Relaxed structures: P63/mmc Ho(0001) on R-3m GeSb2Te4(0001)

4 cells of Ho(0001) on 3 of GeSb2Te4(0001), with [2-1-10] along [10-10]; the film is strained by +2.6% and +2.6% in the plane and −1.8% along its normal. The learned potential PET-MAD placed the film on the substrate, for up to three pairs of terminations. DFT then relaxed up to 6 Å on each side of the interface, with the rest of the substrate held and the rest of the film rigid, and the same atoms of each slab alone.

The interface (Ge6Ho20Sb12Te24), relaxed in r2SCAN+rVV10:
62
Lattice="0 7.3783 0 -6.3898 -3.6891 0 0 0 51.84" pbc="T T F"
Te -6.388 -1.229 6.755
Te -2.128 -1.229 6.755
Te -4.258 2.46 6.755
Sb -6.384 1.232 8.454
Sb -2.124 1.232 8.454
Sb -4.254 4.921 8.454
Te -6.388 -3.687 10.464
Te -4.258 0.002 10.464
Te -2.129 3.691 10.464
Ge -2.13 -1.23 12.121
Ge -4.26 2.459 12.121
Ge 0 2.459 12.121
Te -4.26 -2.459 13.81
Te -2.13 1.23 13.81
Te 0 4.919 13.81
Sb -4.26 0 15.818
Sb 0 0 15.818
Sb -2.13 3.689 15.818
Te -2.13 -1.23 17.518
Te -4.26 2.459 17.518
Te 0 2.459 17.518
Te -4.26 -2.459 20.474
Te -2.13 1.23 20.474
Te 0 4.919 20.474
Sb -4.26 0 22.174
Sb 0 0 22.174
Sb -2.13 3.689 22.174
Te -2.13 -1.23 24.182
Te -4.26 2.459 24.182
Te 0 2.459 24.182
Ge -4.26 -2.459 25.871
Ge -2.13 1.23 25.871
Ge 0 4.919 25.871
Te -4.22 0.016 27.591
Te -0.035 0.03 27.597
Te -2.143 3.642 27.588
Sb -4.304 2.432 29.486
Sb -0.01 2.516 29.49
Sb -2.089 6.124 29.484
Te -2.123 1.22 31.175
Te -4.253 -2.447 31.614
Te -6.385 1.238 31.735
Ho -5.333 -0.616 33.93
Ho -5.301 3.108 33.92
Ho -2.151 4.98 33.927
Ho -2.136 1.273 34.139
Ho -6.372 -2.435 36.698
Ho -3.215 -0.601 36.7
Ho -3.213 3.129 36.698
Ho -0.004 4.946 36.685
Ho -5.328 -0.577 39.429
Ho -2.133 1.267 39.429
Ho -5.328 3.112 39.429
Ho -2.133 4.956 39.429
Ho -3.195 -0.581 42.247
Ho 0 1.264 42.247
Ho -3.195 3.108 42.247
Ho 0 4.953 42.247
Ho -5.325 -0.59 44.953
Ho -2.13 1.254 44.953
Ho -5.325 3.099 44.953
Ho -2.13 4.943 44.953

The strained slab of P63/mmc Ho(0001) alone (Ho20), relaxed in r2SCAN+rVV10:
20
Lattice="0 7.3783 0 -6.3898 -3.6891 0 0 0 25.6" pbc="T T F"
Ho -5.345 -0.58 7.395
Ho -2.151 1.266 7.399
Ho -5.344 3.111 7.397
Ho -2.151 4.954 7.397
Ho -3.219 -0.585 10.059
Ho -0.024 1.26 10.059
Ho -3.219 3.104 10.06
Ho -0.024 4.949 10.058
Ho -5.343 -0.574 12.81
Ho -2.149 1.27 12.81
Ho -5.343 3.115 12.81
Ho -2.149 4.959 12.81
Ho -3.211 -0.578 15.628
Ho -0.016 1.267 15.628
Ho -3.211 3.111 15.628
Ho -0.016 4.956 15.628
Ho -5.34 -0.587 18.333
Ho -2.146 1.257 18.333
Ho -5.34 3.102 18.333
Ho -2.146 4.946 18.333
